Relaxed structures from a DFT study of the aqueous cleavage of the Si-H bond of Si(AsH2)(SiH3)(OH)-H (a cluster model of silicon with arsenic) by water; 3 further explicit waters

They can include metastable forms and fragments. Learned potentials proposed many of the starting structures.

The reactants' complex (1 As, 15 H, 5 O and 2 Si atoms, singlet), relaxed in B3LYP-D4 in a continuum of water:
23
pbc="F F F"
O 0.724 0.461 -1.217
Si -0.803 -0.077 -1.615
Si -2.256 1.735 -1.964
As -1.645 -1.532 0.082
H -0.634 -0.887 -2.849
O 2.704 -1.344 -0.596
O 1.46 -2.214 1.69
O 0.902 0.166 2.922
O 0.826 2.002 0.93
H 0.78 1.072 -0.422
H -2.358 2.526 -0.707
H -3.613 1.235 -2.313
H -1.794 2.645 -3.048
H -2.196 -0.389 0.927
H -2.959 -1.738 -0.666
H 2.759 -2.009 -1.299
H 2.019 -0.702 -0.903
H 0.575 -2.479 1.386
H 1.933 -1.959 0.859
H 1.598 0.334 3.574
H 1.137 -0.705 2.508
H -0.002 2.496 1.027
H 0.842 1.365 1.694

The products' complex (1 As, 15 H, 5 O and 2 Si atoms, singlet), relaxed in B3LYP-D4 in a continuum of water:
23
pbc="F F F"
O -1.435 -1.55 -0.616
Si -1.051 -0.628 0.696
Si -2.666 -1.062 2.338
As -0.973 1.657 0.004
H 2.353 2.341 1.952
O 1.576 0.91 -2.17
O -0.095 -1.164 -2.918
O 2.654 -0.501 -0.055
O 0.412 -1.022 1.35
H -0.938 -1.415 -1.469
H -2.384 -0.251 3.553
H -4.015 -0.689 1.836
H -2.698 -2.498 2.735
H -2.48 1.76 -0.193
H -1.011 2.207 1.423
H 2.078 1.458 -2.794
H 0.947 1.515 -1.73
H 1.876 2.005 1.464
H 0.553 -0.442 -2.742
H 3.238 0.081 0.456
H 2.368 0.042 -0.827
H 0.445 -1.939 -3.137
H 1.244 -0.814 0.843

An intermediate (1 As, 15 H, 5 O and 2 Si atoms, singlet), relaxed in B3LYP-D4 in a continuum of water:
23
pbc="F F F"
O 0.388 0.806 1.837
Si -0.198 1.475 0.341
Si 0.573 0.862 -1.802
As -1.872 3.216 0.428
H 0.932 2.551 0.432
O 1.147 -1.723 2.095
O -1.267 -2.169 -0.745
O -1.454 0.169 0.347
O 1.057 -2.763 -0.18
H 1.104 1.348 2.2
H 1.013 2.088 -2.533
H 1.782 -0.021 -1.727
H -0.38 0.149 -2.707
H -2.778 2.722 -0.695
H -1.127 4.203 -0.463
H 2.03 -1.703 2.496
H -1.37 -1.236 -0.348
H -1.449 -2.087 -1.694
H 1.675 -2.309 -0.78
H -1.878 0.034 1.209
H 0.86 -0.765 2.012
H 1.162 -2.325 0.774
H 0.05 -2.523 -0.498

An intermediate (1 As, 15 H, 5 O and 2 Si atoms, singlet), relaxed in B3LYP-D4 in a continuum of water:
23
pbc="F F F"
O -0.052 1.258 0.075
Si -0.514 -0.492 -0.145
Si -2.443 -1.362 0.888
As 0.964 -2.002 -1.291
H 0.303 -0.679 1.158
O 2.888 -0.655 1.693
O 1.991 1.926 1.489
O -0.67 2.664 -2.066
O -1.298 0.114 -1.614
H -0.22 1.931 -0.653
H -3.099 -0.342 1.763
H -2.081 -2.505 1.776
H -3.502 -1.848 -0.047
H -0.075 -2.688 -2.173
H 0.908 -3.069 -0.204
H 2.486 1.073 1.572
H 1.952 -0.896 1.528
H 2.576 2.521 0.992
H 0.75 1.531 0.65
H -1.095 1.785 -2.219
H -1.402 3.289 -1.944
H 3.356 -0.968 0.903
H -1.722 -0.587 -2.13

A reactant or product on its own (1 As, 7 H, 2 O and 2 Si atoms, singlet), relaxed in B3LYP-D4 in a continuum of water:
12
pbc="F F F"
O -1.915 -0.603 0.367
Si -0.303 -0.212 0.482
O 0.464 -1.128 1.637
Si 0.654 -0.824 -1.566
As -0.123 2.081 1.092
H -2.53 -0.258 1.033
H 0.357 -0.893 2.572
H 0.462 -2.271 -1.856
H 0.032 -0.033 -2.66
H 2.111 -0.534 -1.54
H -0.568 2.549 -0.29
H 1.358 2.126 0.73
